Relaxed structures: Fm-3m Li2Te(111) on Cc Ga2Se3(010)

7 cells of Li2Te(111) on 3 of Ga2Se3(010), with [1-21] along [101]; the film is strained by +1.3% and −2.1% in the plane and +0.3% along its normal. The learned potential PET-MAD placed the film on the substrate, for up to three pairs of terminations. DFT then relaxed up to 6 Å on each side of the interface, with the rest of the substrate held and the rest of the film rigid, and the same atoms of each slab alone.

The interface (48 Ga, 70 Li, 72 Se and 35 Te atoms), relaxed in r2SCAN+rVV10:
225
Lattice="4.5158 6.3271 0 -15.4574 6.3271 0 0 0 53.76" pbc="T T F"
Se -11.115 5.337 6.666
Se -4.457 5.337 6.666
Se 2.2 5.337 6.666
Se 0.116 2.292 6.818
Se -8.683 8.619 6.818
Se -2.026 8.619 6.818
Ga -9.167 6.401 7.273
Ga -2.509 6.401 7.273
Ga 4.149 6.401 7.273
Se -3.367 2.235 8.651
Ga -12.035 6.078 8.734
Ga -5.377 6.078 8.734
Ga 1.281 6.078 8.734
Se -12.166 8.562 8.651
Se -5.508 8.562 8.651
Ga -1.055 2.98 8.754
Ga -9.855 9.307 8.754
Ga -3.197 9.307 8.754
Se -7.743 5.409 8.939
Se -1.085 5.409 8.939
Se -9.884 11.736 8.939
Ga -4.388 3.164 10.677
Se -10.97 5.493 10.75
Se -4.313 5.493 10.75
Se 2.345 5.493 10.75
Ga -13.187 9.491 10.677
Ga -6.529 9.491 10.677
Se 0.042 2.112 10.768
Se -8.757 8.439 10.768
Se -2.1 8.439 10.768
Se -3.293 2.11 12.611
Se -7.607 5.497 12.631
Se -0.95 5.497 12.631
Se -12.092 8.437 12.611
Se -5.434 8.437 12.611
Se -9.749 11.824 12.631
Ga -1.078 3.166 12.675
Ga -9.878 9.492 12.675
Ga -3.22 9.492 12.675
Se -11.105 5.426 14.493
Se -4.448 5.426 14.493
Se 2.21 5.426 14.493
Ga -4.362 2.971 14.64
Ga -8.762 6.134 14.568
Ga -2.104 6.135 14.568
Ga -13.162 9.298 14.64
Ga -6.504 9.298 14.64
Ga -10.904 12.462 14.568
Se -0.048 2.263 14.715
Se -8.847 8.59 14.715
Se -2.19 8.59 14.715
Ga -12.135 6.329 16.533
Ga -5.478 6.329 16.533
Ga 1.18 6.329 16.533
Se -3.208 2.333 16.577
Se -7.692 5.274 16.597
Se -1.035 5.274 16.597
Se -12.007 8.66 16.577
Se -5.35 8.66 16.577
Se -9.834 11.601 16.597
Se -11.021 5.274 18.444
Se -4.364 5.274 18.444
Se 2.294 5.274 18.444
Se 0.121 2.333 18.464
Ga -8.807 6.329 18.508
Ga -2.149 6.329 18.508
Ga 4.509 6.329 18.508
Se -8.678 8.66 18.464
Se -2.021 8.66 18.464
Se -3.377 2.263 20.326
Se -12.176 8.59 20.326
Se -5.518 8.59 20.326
Ga -1.033 2.971 20.401
Ga -9.833 9.298 20.401
Ga -3.175 9.298 20.401
Se -7.776 5.426 20.548
Se -1.119 5.426 20.548
Ga -12.091 6.135 20.473
Ga -5.433 6.134 20.473
Ga 1.224 6.134 20.473
Se -9.918 11.753 20.548
Se 0.036 2.11 22.43
Ga -4.407 3.165 22.366
Ga 2.251 3.166 22.366
Se -10.936 5.497 22.41
Se -4.279 5.497 22.41
Se 2.379 5.497 22.41
Se -8.763 8.437 22.43
Se -2.106 8.437 22.43
Ga -6.549 9.492 22.366
Se -0.865 5.442 24.213
Se -7.697 5.533 24.194
Se -3.269 2.063 24.253
Ga -7.724 3.208 24.309
Se -5.421 8.449 24.257
Se -12.143 8.488 24.346
Se -9.847 11.834 24.321
Ga -1.043 3.127 24.378
Ga -9.903 9.504 24.358
Se -4.392 5.41 25.905
Ga -2.014 6.101 26.126
Ga -4.403 2.978 26.198
Ga -8.783 6.084 26.2
Ga -6.515 9.332 26.244
Se -11.131 5.418 26.299
Se -2.192 8.56 26.297
Se -8.823 8.559 26.378
Ga -13.222 9.368 26.399
Ga -10.855 12.41 26.369
Se -0.064 2.248 26.46
Se 2.199 5.484 26.552
Ga -5.774 6.334 27.597
Se -7.671 5.109 28.101
Se -3.292 2.496 28.21
Se -5.345 8.539 28.177
Se -11.868 8.584 28.176
Se -1.33 5.615 28.321
Ga -12.201 6.238 28.406
Se -9.873 11.635 28.389
Ga 0.853 6.487 28.468
Li -4.843 2.761 30.313
Li 3.959 6.081 30.333
Li -0.845 4.213 30.425
Li -8.365 9.64 30.379
Li -8.444 5.375 30.484
Li -12.479 8.368 30.594
Li -4.44 7.171 30.72
Te -11.264 5.653 30.853
Te 1.056 6.394 31.148
Te -2.889 9.262 31.45
Te 0.444 2.028 31.498
Te -3.362 4.745 31.532
Te -7.089 7.445 31.565
Te -10.771 10.114 31.704
Li -1.767 6.848 32.299
Li -5.523 9.528 32.316
Li -2.168 2.339 32.36
Li 2.044 4.091 32.426
Li -13.828 5.984 32.393
Li -9.687 7.744 32.408
Li -5.949 5.047 32.467
Li 0.446 2.023 34.248
Li -2.904 9.244 34.224
Li -3.33 4.732 34.271
Li -7.076 7.427 34.294
Li 0.854 6.514 34.379
Li -10.835 10.144 34.374
Li -11.232 5.628 34.475
Te -2.172 2.317 35.193
Te 1.97 4.147 35.227
Te -13.824 5.962 35.215
Te -1.76 6.846 35.17
Te -9.713 7.727 35.228
Te -5.563 9.588 35.165
Te -5.939 5.044 35.262
Li -4.788 2.651 36.162
Li -0.645 4.458 36.162
Li -8.559 5.362 36.162
Li 3.499 6.266 36.162
Li -4.416 7.17 36.162
Li -12.331 8.074 36.162
Li -8.187 9.881 36.162
Li -2.158 2.333 38.034
Li 1.986 4.141 38.034
Li -5.929 5.045 38.034
Li -13.844 5.948 38.034
Li -1.786 6.852 38.034
Li -9.7 7.756 38.034
Li -5.557 9.564 38.034
Te -4.792 2.642 38.975
Te -0.648 4.45 38.975
Te -8.563 5.353 38.975
Te 3.495 6.257 38.975
Te -4.42 7.161 38.975
Te -12.334 8.065 38.975
Te -8.191 9.873 38.975
Li 0.488 2.048 39.917
Li -3.283 4.759 39.917
Li -11.198 5.663 39.917
Li 0.861 6.567 39.917
Li -7.054 7.471 39.917
Li -2.911 9.279 39.917
Li -10.825 10.183 39.917
Li -4.796 2.634 41.788
Li -0.653 4.442 41.788
Li -8.567 5.346 41.788
Li 3.491 6.25 41.788
Li -4.424 7.154 41.788
Li -12.339 8.057 41.788
Li -8.195 9.865 41.788
Te 0.485 2.039 42.73
Te -3.287 4.751 42.73
Te -11.201 5.655 42.73
Te 0.857 6.559 42.73
Te -7.058 7.463 42.73
Te -2.914 9.27 42.73
Te -10.829 10.174 42.73
Li -2.147 2.357 43.673
Li 1.997 4.165 43.673
Li -5.918 5.069 43.673
Li -13.833 5.973 43.673
Li -1.774 6.877 43.673
Li -9.689 7.781 43.673
Li -5.545 9.588 43.673
Li 0.492 2.043 45.513
Li -3.279 4.755 45.513
Li -11.194 5.659 45.513
Li 0.865 6.562 45.513
Li -7.05 7.466 45.513
Li -2.907 9.274 45.513
Li -10.822 10.178 45.513
Te -2.144 2.35 46.487
Te 2 4.158 46.487
Te -5.915 5.062 46.487
Te -13.83 5.966 46.487
Te -1.771 6.869 46.487
Te -9.686 7.773 46.487
Te -5.543 9.581 46.487
Li -4.771 2.671 47.161
Li -0.627 4.479 47.161
Li -8.542 5.382 47.161
Li 3.516 6.286 47.161
Li -4.399 7.19 47.161
Li -12.313 8.094 47.161
Li -8.17 9.902 47.161

The strained slab of Fm-3m Li2Te(111) alone (70 Li and 35 Te atoms), relaxed in r2SCAN+rVV10:
105
Lattice="4.5158 6.3271 0 -15.4574 6.3271 0 0 0 30.24" pbc="T T F"
Li -8.218 9.838 6.95
Li -4.818 2.607 6.952
Li -0.674 4.412 6.952
Li -8.589 5.315 6.957
Li 3.47 6.221 6.951
Li -4.448 7.123 6.951
Li -12.36 8.025 6.956
Te 0.47 2.018 7.625
Te -3.302 4.731 7.627
Te -11.217 5.631 7.627
Te 0.841 6.537 7.626
Te -7.074 7.442 7.627
Te -2.93 9.248 7.624
Te -10.844 10.152 7.625
Li -2.162 2.327 8.6
Li 1.982 4.136 8.598
Li -5.935 5.039 8.598
Li -13.849 5.944 8.598
Li -1.792 6.848 8.598
Li -9.708 7.751 8.6
Li -5.562 9.555 8.602
Li 0.462 2.011 10.433
Li -3.31 4.724 10.432
Li -11.225 5.626 10.433
Li 0.833 6.532 10.432
Li -7.082 7.434 10.434
Li -2.939 9.242 10.431
Li -10.85 10.147 10.431
Te -2.166 2.327 11.386
Te 1.976 4.136 11.386
Te -5.939 5.038 11.385
Te -13.852 5.943 11.384
Te -1.795 6.847 11.386
Te -9.709 7.751 11.386
Te -5.566 9.558 11.386
Li -4.795 2.648 12.291
Li -0.652 4.455 12.291
Li -8.566 5.359 12.291
Li 3.492 6.263 12.291
Li -4.423 7.167 12.291
Li -12.338 8.071 12.291
Li -8.194 9.879 12.291
Li -2.165 2.33 14.163
Li 1.979 4.138 14.163
Li -5.936 5.042 14.163
Li -13.851 5.946 14.163
Li -1.792 6.85 14.163
Li -9.707 7.753 14.163
Li -5.564 9.561 14.163
Te -4.799 2.639 15.104
Te -0.655 4.447 15.104
Te -8.57 5.351 15.104
Te 3.488 6.255 15.104
Te -4.426 7.158 15.104
Te -12.341 8.062 15.104
Te -8.198 9.87 15.104
Li 0.481 2.045 16.046
Li -3.29 4.757 16.046
Li -11.205 5.661 16.046
Li 0.854 6.564 16.046
Li -7.061 7.468 16.046
Li -2.917 9.276 16.046
Li -10.832 10.18 16.046
Li -4.803 2.632 17.917
Li -0.659 4.439 17.917
Li -8.574 5.343 17.917
Li 3.484 6.247 17.917
Li -4.431 7.151 17.917
Li -12.345 8.055 17.917
Li -8.202 9.863 17.917
Te 0.478 2.037 18.859
Te -3.293 4.748 18.859
Te -11.208 5.652 18.859
Te 0.85 6.556 18.859
Te -7.065 7.46 18.859
Te -2.921 9.268 18.859
Te -10.836 10.171 18.859
Li -2.153 2.355 19.801
Li 1.99 4.163 19.801
Li -5.925 5.066 19.801
Li -13.839 5.97 19.801
Li -1.781 6.874 19.801
Li -9.696 7.778 19.801
Li -5.552 9.586 19.801
Li 0.486 2.04 21.642
Li -3.286 4.752 21.642
Li -11.201 5.656 21.642
Li 0.858 6.56 21.642
Li -7.057 7.464 21.642
Li -2.914 9.271 21.642
Li -10.828 10.175 21.642
Te -2.15 2.347 22.616
Te 1.993 4.155 22.616
Te -5.922 5.059 22.616
Te -13.836 5.963 22.616
Te -1.778 6.867 22.616
Te -9.693 7.771 22.616
Te -5.549 9.578 22.616
Li -4.778 2.668 23.29
Li -0.634 4.476 23.29
Li -8.549 5.38 23.29
Li 3.509 6.284 23.29
Li -4.405 7.187 23.29
Li -12.32 8.091 23.29
Li -8.177 9.899 23.29
